Relaxed structures from a DFT study of As on N's site in InAl7N8 (Cm)

They can include metastable forms and reference structures, such as a clean host or a free molecule. Learned potentials proposed many of the starting structures, and made any amorphous part.

A periodic cell (Al56AsIn8N63, charge +1, atomic moments summing to 0.6 μB), relaxed in r2SCAN:
128
Lattice="-10.1702 -6.3149 -0.003 10.1702 -6.3149 0.003 0.0301 -6.3149 10.9582" pbc="T T T"
N -2.953 -9.57 0.012
In -5.061 -9.464 0.002
Al -0.011 -9.488 0.017
N 1.914 -9.462 0.012
Al -5.82 -6.314 0.004
As -3.249 -6.315 0.034
In -0.079 -6.314 0.006
N 2.058 -6.315 0.006
Al 5.052 -6.315 0.036
N 7.007 -6.315 0.022
In -5.063 -3.166 0.002
N 1.914 -3.168 0.013
N -2.954 -3.059 0.013
Al -0.011 -3.141 0.017
Al -2.525 -11.114 0.958
N -0.631 -10.958 1.012
Al 2.475 -10.974 1.004
N -0.598 -8.054 1.046
Al -7.695 -7.97 1
Al 2.532 -7.879 0.953
N 4.413 -7.783 1.007
Al 7.645 -7.831 0.961
Al 2.533 -4.751 0.953
N 4.413 -4.846 1.007
N -0.6 -4.575 1.045
N -0.631 -1.67 1.013
Al -2.441 -8.177 1.133
N -5.825 -7.834 1.051
N -5.827 -4.795 1.053
Al -2.443 -4.451 1.135
N -3.176 -11.075 2.762
Al 5.069 -11.061 2.773
Al -0.024 -11.036 2.775
N 1.882 -11.029 2.791
N -8.288 -7.915 2.788
Al -5.1 -7.882 2.769
N -3.186 -7.926 2.839
Al 0.023 -7.916 2.789
N 1.921 -7.911 2.774
Al 5.068 -7.875 2.751
N 6.994 -7.869 2.765
Al 10.147 -7.908 2.778
Al 5.068 -4.755 2.751
N -3.187 -4.703 2.84
Al 0.023 -4.713 2.788
N 1.921 -4.718 2.773
N -0.721 -9.474 3.53
N -5.796 -6.315 3.52
N 4.38 -6.315 3.521
N -0.721 -3.155 3.53
Al -2.5 -12.63 3.655
N -0.583 -12.629 3.671
Al 2.484 -12.63 3.664
Al -7.574 -9.477 3.663
N -5.663 -9.477 3.665
Al -2.607 -9.502 3.702
Al 2.595 -9.467 3.666
N 4.506 -9.467 3.669
Al 7.563 -9.442 3.706
Al -2.494 -6.315 3.661
N -0.572 -6.314 3.661
Al 2.498 -6.315 3.659
N -2.956 -12.63 5.479
Al -0.006 -12.63 5.515
N 1.943 -12.63 5.51
In -10.146 -9.476 5.476
N -8.042 -9.467 5.483
Al -5.108 -9.473 5.514
N -3.16 -9.468 5.51
In 0.024 -9.47 5.48
N 2.127 -9.479 5.486
Al 5.062 -9.472 5.517
N 7.011 -9.478 5.513
In -5.069 -6.316 5.479
N -2.961 -6.315 5.487
Al -0.023 -6.315 5.516
N 1.929 -6.315 5.504
In 5.101 -6.316 5.476
Al -2.523 -14.236 6.38
Al 2.567 -14.208 6.435
Al 2.567 -11.052 6.435
Al 7.631 -11.056 6.437
Al -7.62 -11.046 6.415
Al -2.523 -11.025 6.38
Al -2.539 -7.889 6.434
Al 2.55 -7.9 6.418
N -0.647 -14.098 6.487
N -0.648 -11.163 6.487
N -5.748 -10.939 6.479
N 4.441 -10.938 6.499
N -5.73 -8.007 6.496
N 4.421 -8.006 6.482
N -0.662 -7.783 6.486
N -0.663 -4.847 6.487
N -3.176 -14.265 8.155
Al 0.03 -14.21 8.219
N 1.931 -14.196 8.241
Al 5.088 -14.224 8.242
Al 0.03 -11.05 8.219
N 1.931 -11.065 8.241
Al 10.151 -11.058 8.225
N -8.283 -11.048 8.219
Al -5.095 -11.03 8.212
N -3.176 -10.996 8.156
Al 5.088 -11.035 8.242
N 7.005 -11.039 8.247
N -3.166 -7.906 8.244
Al -0.019 -7.887 8.222
N 1.888 -7.898 8.222
Al 5.075 -7.916 8.216
Al -2.517 -12.631 8.788
Al -7.646 -12.63 9.021
N -0.659 -12.631 8.956
N -5.773 -9.481 9.008
N 4.397 -9.464 9.012
N -0.681 -6.315 9.007
Al -2.483 -15.792 9.127
N -0.566 -15.781 9.14
Al 2.509 -15.786 9.125
N -5.744 -12.63 9.067
Al 2.593 -12.63 9.141
N 4.516 -12.63 9.15
Al 7.585 -12.63 9.135
Al -2.484 -9.468 9.128
N -0.566 -9.479 9.14
Al 2.508 -9.474 9.126
In -10.088 -12.629 10.94
N -7.905 -12.63 10.951

A periodic cell (Al56AsIn8N63, charge +3, atomic moments summing to 0.6 μB), relaxed in r2SCAN:
128
Lattice="-10.1702 -6.3149 -0.003 10.1702 -6.3149 0.003 0.0301 -6.3149 10.9582" pbc="T T T"
N -2.917 -9.602 0.045
In -5.032 -9.452 0.004
Al 0.014 -9.491 0.029
N 1.918 -9.451 0.016
In 5.095 -9.448 0.002
In -0.025 -6.359 0.036
N -7.946 -6.341 0.017
N 2.091 -6.309 0.021
Al 5.075 -6.304 0.044
N 7.05 -6.343 0.041
N 1.894 -3.203 0.007
N -2.941 -3.106 0.028
As -3.493 -6.558 0.245
N -5.087 -7.484 0.877
Al -2.516 -11.14 0.995
Al -8.21 -7.951 0.971
Al 2.553 -7.871 0.973
Al 7.682 -7.86 0.978
N 4.433 -7.754 1.026
Al 2.559 -4.755 0.971
N 4.442 -4.807 1.017
N -0.657 -4.638 1.042
N -0.507 -1.685 1.007
N -0.616 -10.95 1.055
Al 2.434 -10.922 1.056
N -0.527 -8.074 1.084
N -5.885 -4.726 1.059
Al -2.319 -8.296 1.227
Al -2.471 -4.464 1.163
Al -5.074 -11.058 2.764
N -3.155 -11.085 2.795
Al 5.031 -11.051 2.771
Al -0.014 -11.05 2.821
N 1.882 -11.03 2.831
N -8.288 -7.911 2.793
Al 0.065 -7.931 2.834
N 1.954 -7.912 2.796
Al 5.08 -7.866 2.766
N 7.022 -7.887 2.771
Al 10.117 -7.915 2.844
Al -4.97 -7.839 2.795
N -3.209 -4.758 2.832
Al 0.027 -4.732 2.797
N 1.927 -4.711 2.771
N -3.091 -7.947 2.908
N -5.795 -6.328 3.5
N 4.398 -6.298 3.529
N -0.735 -3.18 3.535
N -0.696 -9.49 3.566
N -5.64 -9.431 3.616
Al -2.503 -12.643 3.694
N -0.59 -12.644 3.703
Al 2.491 -12.628 3.68
Al -7.555 -9.471 3.654
Al 2.608 -9.462 3.697
N 4.522 -9.46 3.687
Al 7.553 -9.459 3.725
Al -2.448 -6.337 3.708
N -0.543 -6.319 3.68
Al 2.514 -6.309 3.672
Al -2.568 -9.534 3.768
In -5.081 -12.628 5.49
N -2.968 -12.643 5.517
Al -0.009 -12.64 5.547
N 1.94 -12.634 5.518
In 5.098 -12.617 5.483
In -10.144 -9.475 5.487
N -8.038 -9.458 5.471
Al -5.106 -9.454 5.512
In 0.031 -9.491 5.521
N 2.132 -9.485 5.508
Al 5.058 -9.472 5.538
N 7.006 -9.483 5.536
N -2.965 -6.315 5.508
Al -0.006 -6.318 5.533
N 1.941 -6.313 5.516
N -3.162 -9.486 5.553
Al -2.535 -14.24 6.417
Al 2.565 -14.205 6.443
Al -7.619 -11.035 6.409
Al -2.536 -11.045 6.425
Al -2.54 -7.892 6.448
Al 2.55 -7.903 6.422
N -0.661 -14.107 6.518
N -0.664 -11.183 6.522
Al 2.562 -11.06 6.45
Al 7.632 -11.061 6.455
N -5.748 -10.919 6.471
N 4.435 -10.937 6.516
N -5.731 -7.994 6.495
N 4.421 -8.005 6.502
N -0.666 -7.787 6.488
N -0.664 -4.847 6.484
N -3.203 -14.263 8.242
Al 0.02 -14.213 8.245
Al 5.083 -14.216 8.241
Al 0.016 -11.076 8.243
N -8.292 -11.037 8.217
Al -5.124 -11.014 8.213
N -3.201 -11.027 8.228
Al 10.148 -11.048 8.212
Al -0.03 -7.903 8.215
N 1.872 -7.913 8.226
Al 5.04 -7.903 8.238
N 1.921 -14.187 8.253
N 1.917 -11.08 8.258
Al 5.088 -11.029 8.254
N 7.004 -11.036 8.266
N -3.171 -7.916 8.257
Al -2.535 -12.64 8.832
Al -7.684 -12.635 8.973
N -0.706 -12.642 9.026
N -5.78 -9.465 9.012
N 4.382 -9.455 9.042
N -0.691 -6.318 8.974
Al 2.503 -15.777 9.13
N -5.79 -12.602 9.056
Al 7.573 -12.636 9.131
Al -2.498 -9.472 9.129
N -0.587 -9.493 9.135
Al 2.498 -9.486 9.118
Al -2.466 -15.818 9.165
N -0.559 -15.79 9.161
Al 2.609 -12.633 9.151
N 4.532 -12.621 9.165
In -0.008 -18.881 10.899
Al -5.964 -12.5 10.916
Al -0.035 -9.534 10.942

A periodic cell (Al56AsIn8N63, charge +6), relaxed in r2SCAN:
128
Lattice="-10.1702 -6.3149 -0.003 10.1702 -6.3149 0.003 0.0301 -6.3149 10.9582" pbc="T T T"
N 1.991 -9.489 0.008
Al 5.031 -6.38 0.015
N -7.925 -6.346 0.033
N 2.103 -6.337 0.008
N 1.943 -3.211 0.004
N -2.915 -3.149 0.017
N -2.968 -9.358 0.167
As -3.355 -7.545 0.801
Al -2.704 -11.22 0.946
Al 2.529 -10.961 1.038
N -0.761 -10.824 1.041
Al -8.16 -7.964 0.974
Al 2.575 -7.895 0.958
Al 7.692 -7.88 0.961
N 4.449 -7.814 1.021
N -5.22 -7.709 0.961
N 4.446 -4.905 1.04
N -5.776 -4.822 1.043
Al 2.543 -4.801 0.979
N -0.593 -4.622 1.035
N -0.504 -1.65 0.993
N -0.427 -8.048 1.052
Al -2.375 -4.423 1.184
Al -1.626 -9.188 1.704
N -3.111 -7.922 2.685
Al -0.04 -14.229 2.829
Al 0.003 -11.071 2.811
Al 5.072 -11.078 2.772
N -3.167 -11.047 2.764
N 1.878 -11.027 2.794
N -8.269 -7.924 2.799
Al -5.143 -7.894 2.848
N 2.006 -7.91 2.803
Al 5.096 -7.893 2.759
N 7.039 -7.886 2.752
Al 0.168 -7.81 2.821
N -3.174 -4.785 2.782
Al 5.058 -4.775 2.786
Al 0.064 -4.71 2.799
N 1.955 -4.728 2.78
N -0.818 -9.432 3.438
N -5.8 -6.328 3.515
N 4.429 -6.33 3.54
N -0.724 -3.174 3.524
Al -2.496 -12.657 3.687
N -0.588 -12.625 3.677
Al 2.482 -12.63 3.686
Al -7.571 -9.491 3.68
N -5.633 -9.481 3.673
Al 2.639 -9.47 3.685
N 4.548 -9.491 3.673
Al 7.564 -9.462 3.719
Al -2.415 -6.293 3.686
N -0.527 -6.297 3.675
Al 2.555 -6.314 3.693
Al -2.729 -9.553 3.844
In -5.074 -12.642 5.505
N -2.959 -12.632 5.505
Al -0.008 -12.631 5.538
N 1.93 -12.635 5.508
In 5.099 -12.629 5.494
In -10.138 -9.474 5.486
N -8.031 -9.471 5.488
In 0.013 -9.463 5.468
N 2.109 -9.488 5.477
Al 5.072 -9.485 5.53
N 7.018 -9.487 5.527
N -2.958 -6.326 5.469
Al 0.017 -6.304 5.538
N 1.954 -6.317 5.515
Al -5.157 -9.474 5.575
N -3.2 -9.462 5.586
Al -2.527 -14.243 6.4
Al 2.56 -14.203 6.441
Al -7.615 -11.052 6.426
Al 2.56 -11.065 6.431
Al 7.643 -11.058 6.447
Al -2.536 -11.043 6.425
Al 2.557 -7.909 6.414
N -0.659 -14.098 6.502
N -0.666 -11.149 6.478
N -5.743 -10.954 6.51
N 4.436 -10.945 6.496
N -5.74 -7.992 6.508
N 4.43 -8.023 6.496
Al -2.528 -7.871 6.458
N -0.657 -7.781 6.473
N -0.658 -4.846 6.487
Al 0.05 -14.207 8.213
Al 5.098 -14.223 8.241
N -8.27 -11.054 8.235
Al 0.037 -11.054 8.207
N 1.925 -11.085 8.236
Al 10.169 -11.053 8.207
Al -5.1 -11.041 8.241
Al 5.09 -11.05 8.226
Al -0.009 -7.888 8.213
N 1.891 -7.902 8.22
Al 5.06 -7.911 8.226
N -3.184 -14.24 8.262
N 1.935 -14.204 8.251
N -3.176 -11.039 8.253
N 7.013 -11.011 8.29
N -3.152 -7.915 8.253
Al -2.456 -12.638 8.756
Al -7.643 -12.644 8.996
N -0.665 -12.633 8.995
N -5.738 -9.479 9.01
N 4.379 -9.473 8.979
N -0.677 -6.304 8.997
Al -2.451 -15.77 9.141
N -0.555 -15.778 9.146
Al 2.559 -15.792 9.1
N -5.718 -12.64 9.113
Al 2.611 -12.64 9.131
Al 7.588 -12.637 9.102
Al -2.463 -9.47 9.12
N -0.557 -9.484 9.124
Al 2.485 -9.489 9.079
N 4.531 -12.63 9.15
In 0.002 -18.828 10.924
Al 0.167 -15.753 10.877
In 4.946 -9.574 10.916
Al 0.01 -9.507 10.923
N 7.04 -12.69 10.954
Al -5.895 -12.608 10.952
In 0.019 -12.641 10.953
In -5.02 -9.492 10.953

A periodic cell (Al56AsIn8N63, charge +5, atomic moments summing to 0.6 μB), relaxed in r2SCAN:
128
Lattice="-10.1702 -6.3149 -0.003 10.1702 -6.3149 0.003 0.0301 -6.3149 10.9582" pbc="T T T"
N 1.976 -9.476 0.007
N -7.919 -6.341 0.025
N 2.117 -6.321 0.009
Al 5.057 -6.348 0.025
N 7.039 -6.326 0.022
N 1.942 -3.201 0.002
N -2.903 -3.141 0.035
N -2.94 -9.279 0.094
As -3.354 -7.371 0.327
N -5.125 -7.636 0.911
Al -2.609 -11.165 0.982
Al 2.523 -10.943 1.035
N -0.735 -10.821 1.028
Al -8.199 -7.954 0.968
Al 2.583 -7.881 0.96
Al 7.706 -7.861 0.967
N 4.462 -7.791 1.019
N 4.457 -4.874 1.041
N -5.78 -4.799 1.032
Al 2.558 -4.78 0.976
N -0.585 -4.619 1.038
N -0.475 -1.645 0.988
N -0.403 -8.022 1.073
Al -2.368 -4.43 1.2
Al -1.843 -8.844 1.743
Al -0.036 -14.215 2.837
Al -5.088 -11.069 2.788
N -3.156 -11.042 2.782
Al -0.008 -11.028 2.782
N 1.885 -11.022 2.79
N -8.274 -7.916 2.789
Al -4.984 -7.874 2.819
N 2.033 -7.903 2.805
Al 5.102 -7.883 2.763
N 7.05 -7.883 2.754
Al 0.195 -7.824 2.839
Al -5.085 -4.768 2.758
N -3.162 -4.794 2.797
Al 0.072 -4.713 2.805
N 1.966 -4.714 2.777
N -3.083 -7.974 2.923
N -0.791 -9.418 3.433
N -5.776 -6.341 3.491
N 4.44 -6.315 3.54
N -0.716 -3.168 3.52
Al -2.489 -12.645 3.684
N -0.58 -12.604 3.668
Al 2.506 -12.631 3.665
Al -7.54 -9.468 3.664
N -5.618 -9.454 3.654
Al 2.65 -9.473 3.682
N 4.559 -9.491 3.667
Al 7.572 -9.468 3.717
Al -2.415 -6.344 3.709
N -0.509 -6.296 3.685
Al 2.566 -6.3 3.691
Al -2.682 -9.558 3.905
In -5.062 -12.638 5.505
N -2.948 -12.632 5.502
Al 0.011 -12.626 5.525
N 1.951 -12.632 5.497
In -10.119 -9.474 5.478
N -8.013 -9.463 5.477
In 0.014 -9.464 5.462
N 2.115 -9.487 5.475
Al 5.086 -9.485 5.523
N 7.031 -9.488 5.52
In -5.059 -6.311 5.473
N -2.947 -6.318 5.508
Al 0.022 -6.303 5.54
N 1.963 -6.312 5.516
Al -5.134 -9.467 5.563
N -3.182 -9.493 5.648
Al -2.506 -14.239 6.384
Al 2.576 -14.199 6.437
Al 2.569 -11.062 6.428
Al 7.654 -11.056 6.448
Al -7.603 -11.043 6.42
Al 2.56 -7.909 6.408
N -0.637 -14.095 6.49
N -0.649 -11.156 6.481
Al -2.523 -11.068 6.462
N -5.735 -10.947 6.503
N 4.446 -10.943 6.494
N -5.723 -7.987 6.507
N 4.43 -8.025 6.485
Al -2.524 -7.876 6.476
N -0.649 -7.783 6.478
N -0.643 -4.838 6.488
N -3.179 -14.266 8.199
Al 0.051 -14.202 8.213
N 1.942 -14.194 8.247
Al 5.106 -14.22 8.243
Al 0.035 -11.067 8.211
N 1.93 -11.087 8.236
N -8.263 -11.047 8.228
Al -5.099 -11.036 8.237
Al 5.101 -11.047 8.226
Al 10.179 -11.047 8.209
Al -0.004 -7.895 8.212
N 1.895 -7.908 8.217
Al 5.063 -7.917 8.212
N -3.176 -11.058 8.282
N 7.024 -11.017 8.286
N -3.144 -7.916 8.279
Al -2.506 -12.674 8.84
Al -7.646 -12.643 8.984
N -0.684 -12.641 8.998
N -5.742 -9.474 9.01
N 4.39 -9.472 8.989
N -0.666 -6.307 8.988
Al -2.434 -15.777 9.103
N -0.542 -15.775 9.148
Al 2.549 -15.784 9.108
N -5.73 -12.637 9.09
Al 2.627 -12.636 9.134
Al 7.599 -12.631 9.117
Al -2.463 -9.481 9.133
N -0.555 -9.491 9.125
Al 2.496 -9.492 9.085
N 4.548 -12.624 9.154
In 0.007 -18.808 10.915
Al 0.128 -15.752 10.925
Al -5.91 -12.585 10.936
Al 0.009 -9.51 10.922
In 4.982 -9.541 10.934
In 0.034 -12.635 10.95
In -5.012 -9.473 10.953

A periodic cell (Al28AsIn4N31, charge +3, atomic moments summing to 0.7 μB), relaxed in r2SCAN:
64
Lattice="-5.0701 6.3149 5.4776 5.0701 6.3149 -5.4776 -5.1002 6.3149 -5.4806" pbc="T T T"
Al 0.009 11.034 -8.131
N -0.728 9.458 -7.429
Al -2.496 12.624 -7.282
N -0.587 12.627 -7.288
Al -2.611 9.425 -7.249
Al -2.611 15.826 -7.249
N -2.866 6.31 -5.47
Al -5.097 9.501 -5.465
In 0.018 9.456 -5.482
N 2.126 9.5 -5.465
In -5.067 12.623 -5.485
N -2.964 12.626 -5.464
Al -5.098 15.755 -5.466
N -3.176 15.787 -5.45
As 1.751 6.312 -5.434
N -3.173 9.459 -5.45
Al -0.037 12.624 -5.439
Al -2.532 11.023 -4.589
Al -2.528 14.228 -4.587
Al -2.631 7.962 -4.454
N -5.761 10.939 -4.481
N -0.665 11.148 -4.471
N -5.758 14.313 -4.482
N -0.717 7.815 -4.436
N -5.647 8.018 -4.437
N -5.646 17.235 -4.434
Al 2.712 8.229 -4.272
N -3.183 10.997 -2.78
N -3.185 14.257 -2.781
N -3.171 4.711 -2.667
Al -0.017 4.75 -2.7
Al -5.061 7.903 -2.658
N -3.169 7.909 -2.663
Al -0.013 7.872 -2.704
Al -5.108 11.021 -2.747
Al -0.001 11.017 -2.746
Al -5.11 14.228 -2.746
N 1.908 4.711 -2.638
N 1.91 7.908 -2.637
Al -2.496 12.628 -2.242
N -0.694 6.312 -1.955
N -5.797 9.477 -1.95
N -0.662 12.623 -1.979
Al -7.669 12.625 -1.929
N -5.741 12.624 -1.877
Al -2.472 3.147 -1.823
N -0.57 3.147 -1.81
Al -2.574 6.308 -1.805
Al -2.473 9.475 -1.822
N -0.571 9.472 -1.811
N -3.159 6.314 0.025
N -2.946 9.437 0.013
In -5.054 9.479 -0.003
In -10.15 12.625 -0.005
Al -5.911 12.622 -0.002
Al -2.523 4.786 0.946
Al -2.521 7.837 0.949
N -5.73 7.788 1.004
Al -7.701 10.97 1.022
N -5.79 11.115 1.045
Al -2.357 10.707 1.207
N -3.175 4.736 2.746
Al -5.073 7.916 2.732
N -3.176 7.885 2.747

A periodic cell (Al28AsIn4N31, charge +6), relaxed in r2SCAN:
64
Lattice="-5.0701 6.3149 5.4776 5.0701 6.3149 -5.4776 -5.1002 6.3149 -5.4806" pbc="T T T"
Al -0.024 10.988 -8.167
N -0.752 9.427 -7.46
Al -2.631 9.394 -7.314
Al -2.512 12.545 -7.311
N -0.63 12.573 -7.307
Al -2.805 15.789 -7.093
N -3.196 9.431 -5.483
In -0.052 9.427 -5.519
N -3.011 12.595 -5.5
Al -0.109 12.622 -5.474
N 2.142 9.341 -5.358
N -3.258 15.744 -5.363
As 2.356 7.549 -4.695
Al -2.541 11.001 -4.607
N -0.711 7.778 -4.473
Al -2.598 7.927 -4.507
N -5.861 7.984 -4.465
N -5.851 10.853 -4.473
N -0.659 11.126 -4.497
Al -2.579 14.172 -4.547
N -5.798 14.261 -4.472
N -5.723 17.251 -4.465
Al -6.747 9.446 -3.666
Al -0.041 4.721 -2.762
N 1.948 7.887 -2.844
N -3.172 10.99 -2.766
Al -0.019 10.982 -2.77
N 1.875 4.71 -2.722
Al -0.076 7.833 -2.749
N -3.205 7.893 -2.735
Al -5.043 11.085 -2.696
Al -5.13 14.189 -2.736
N -3.202 14.181 -2.708
N -3.2 4.661 -2.645
Al -5.057 7.781 -2.65
Al -2.45 12.588 -2.227
N -0.714 6.274 -1.981
N -5.893 9.434 -2.033
Al -7.636 12.598 -1.951
N -0.647 12.583 -1.977
N -0.593 3.116 -1.86
Al -2.597 6.294 -1.873
Al -2.475 9.442 -1.851
N -5.721 12.597 -1.853
Al -2.482 3.094 -1.847
N -0.539 9.425 -1.822
Al 0.037 3.156 -0.12
N -3.233 6.381 -0.069
In -0.012 6.292 -0.029
In -5.092 9.445 -0.026
N -2.986 9.467 -0.042
In -10.1 12.574 -0.035
N -7.948 12.581 -0.021
Al -5.862 12.581 0.002
Al -0.076 9.409 0.051
Al -2.703 4.929 0.816
Al -2.56 7.866 0.912
N -5.787 7.767 0.976
Al -7.686 10.949 1.045
N -5.81 11.076 1.002
Al -2.414 10.724 1.135
N -3.124 4.617 2.665
N -3.194 7.837 2.709
Al -5.082 7.866 2.692

A periodic cell (Al56AsIn8N63, charge +6), relaxed in r2SCAN:
128
Lattice="-10.1702 -6.3149 -0.003 10.1702 -6.3149 0.003 0.0301 -6.3149 10.9582" pbc="T T T"
N -2.946 -9.464 0.01
Al 0.026 -9.479 0.003
N 1.951 -9.447 0.018
N -7.934 -6.323 0.005
Al -5.872 -6.324 0
N 2.129 -6.3 0.009
N 1.916 -3.175 0.022
N -2.927 -3.22 0.127
As -2.722 -5.007 0.816
Al -2.514 -11.051 0.948
Al 7.453 -7.658 0.862
N -0.62 -10.952 1.006
Al 2.493 -10.969 1.004
Al -7.65 -7.975 1.005
N -0.588 -7.995 1.034
Al 2.578 -7.875 0.959
N -5.776 -7.811 1.036
N 4.484 -7.758 0.997
N -5.763 -4.813 1.017
N 4.437 -4.819 1.017
Al 2.581 -4.741 0.962
N -0.759 -4.606 1.042
N -0.721 -1.735 1.026
Al -2.366 -8.238 1.191
Al -1.618 -3.137 1.833
N -3.151 -11.081 2.747
N 7.074 -7.961 2.702
N -3.126 -4.722 2.668
Al 0.067 -14.127 2.833
Al 5.01 -11.073 2.757
Al 0.006 -11.012 2.775
N 1.918 -11.022 2.787
N -8.26 -7.915 2.782
Al -5.108 -7.879 2.765
N -3.179 -7.874 2.78
Al 0.074 -7.929 2.797
N 1.966 -7.913 2.766
Al 5.064 -7.878 2.75
N 1.925 -4.723 2.762
Al 5.093 -4.749 2.754
Al 0.082 -4.823 2.855
N -0.715 -9.461 3.517
N -5.775 -6.312 3.519
N 4.423 -6.321 3.514
N -0.79 -3.174 3.472
Al -2.466 -12.607 3.67
N -0.566 -12.608 3.678
Al 2.507 -12.614 3.682
Al -7.543 -9.481 3.67
N -5.639 -9.474 3.659
Al -2.595 -9.507 3.709
Al 2.617 -9.468 3.677
N 4.583 -9.476 3.677
Al -2.448 -6.375 3.698
N -0.558 -6.347 3.677
Al 2.539 -6.327 3.671
Al 7.374 -9.449 3.873
In 0.024 -15.783 5.504
In -5.079 -12.624 5.483
N -2.958 -12.641 5.478
Al 0.007 -12.619 5.536
N 1.94 -12.629 5.508
In 5.092 -12.629 5.493
N -8.058 -9.465 5.467
Al -5.105 -9.467 5.515
N -3.155 -9.461 5.511
In 0.037 -9.472 5.479
N 2.147 -9.474 5.486
N -2.963 -6.299 5.475
Al 0.013 -6.325 5.542
N 1.948 -6.312 5.499
Al 5.002 -9.474 5.579
N 6.966 -9.485 5.611
Al -2.538 -14.214 6.425
Al 2.569 -14.202 6.43
Al 2.559 -11.056 6.438
Al -7.61 -11.043 6.413
Al -2.529 -11.023 6.375
Al -2.528 -7.888 6.431
Al 2.555 -7.892 6.426
N -0.667 -14.092 6.493
N -0.662 -11.162 6.497
Al 7.641 -11.074 6.471
N 4.425 -10.95 6.513
N -5.737 -10.931 6.483
N -5.73 -8.009 6.489
N 4.426 -7.987 6.511
N -0.658 -7.783 6.485
N -0.657 -4.846 6.478
N -3.175 -14.222 8.248
Al 0.04 -14.211 8.222
N 1.927 -14.183 8.238
Al 5.083 -14.211 8.226
Al 0.042 -11.051 8.204
N 1.921 -11.063 8.246
Al 10.17 -11.054 8.226
N -8.268 -11.047 8.219
Al -5.113 -11.03 8.217
N -3.18 -11.016 8.238
Al 5.091 -11.029 8.24
Al -0.001 -7.87 8.204
N 1.898 -7.893 8.232
Al 5.066 -7.907 8.243
N 7.014 -11.015 8.252
N -3.159 -7.909 8.268
Al -2.463 -12.62 8.739
Al -7.631 -12.625 9.012
N -0.672 -12.615 9.016
N -5.767 -9.469 8.986
N 4.404 -9.462 9.008
N -0.672 -6.318 9.021
Al -2.458 -15.785 9.129
N -0.55 -15.775 9.144
Al 2.506 -15.776 9.108
N -5.695 -12.621 9.112
Al 2.617 -12.623 9.109
N 4.521 -12.622 9.131
Al 7.598 -12.599 9.09
Al -2.463 -9.467 9.08
N -0.574 -9.476 9.12
Al 2.53 -9.476 9.1
Al 0.093 -9.456 10.845
In -5.029 -15.769 10.949
In 5.055 -15.776 10.929
In 0.086 -12.653 10.94
In -10.074 -12.62 10.938
N 6.995 -12.523 10.913
Al 5.033 -12.574 10.952

A periodic cell (Al28AsIn4N31, charge +6), relaxed in r2SCAN:
64
Lattice="-5.0701 6.3149 5.4776 5.0701 6.3149 -5.4776 -5.1002 6.3149 -5.4806" pbc="T T T"
Al -0.01 11.043 -8.119
N -0.719 9.486 -7.37
Al -2.5 12.625 -7.274
Al -2.591 9.466 -7.233
N -0.598 12.625 -7.244
Al -2.591 15.784 -7.232
N -2.885 6.311 -5.475
Al -0.888 6.31 -5.411
In 4.966 6.311 -5.386
N -3.222 9.427 -5.442
Al -5.135 9.482 -5.439
In -0.026 9.47 -5.417
N 2.076 9.485 -5.437
N -2.973 12.625 -5.401
Al -5.135 15.769 -5.439
N -3.222 15.823 -5.442
Al -2.67 10.956 -4.64
Al -2.669 14.295 -4.639
N -5.735 10.939 -4.45
N -5.735 14.311 -4.451
N -0.749 7.826 -4.413
Al -2.633 7.95 -4.43
N -5.727 8.02 -4.412
N -5.728 17.231 -4.412
Al 2.649 8.222 -4.268
N -0.777 11.221 -4.335
Al -1.572 12.624 -3.24
Al -0.041 4.785 -2.697
Al -0.041 7.835 -2.697
Al 0.121 10.856 -2.69
Al -5.181 10.968 -2.726
N -3.101 11.176 -2.657
N -3.104 14.077 -2.657
Al -5.178 14.283 -2.727
N -3.202 4.678 -2.65
N 1.888 4.749 -2.646
Al -5.079 7.893 -2.641
N -3.202 7.943 -2.65
N 1.888 7.872 -2.647
N -0.203 12.625 -1.991
N -0.737 6.31 -1.932
N -5.79 9.449 -1.892
Al -8.251 12.625 -1.874
Al -2.47 3.163 -1.765
N -0.583 3.19 -1.771
Al -2.61 6.311 -1.803
N -0.582 9.43 -1.771
Al -2.469 9.458 -1.764
N -5.276 12.625 -1.711
As -3.425 12.626 -1.418
Al -5.072 6.31 0.026
In -0.003 6.311 -0.008
N -2.994 9.451 0.041
N -3.167 6.311 0.053
In -5.097 9.464 0.061
Al -2.503 4.775 0.945
Al -2.502 7.847 0.946
Al -7.703 10.986 1.047
N -5.847 7.714 1.143
N -5.819 11.109 1.065
Al -2.422 10.715 1.21
N -3.094 4.672 2.743
N -3.095 7.949 2.743
Al -4.95 8.079 2.787
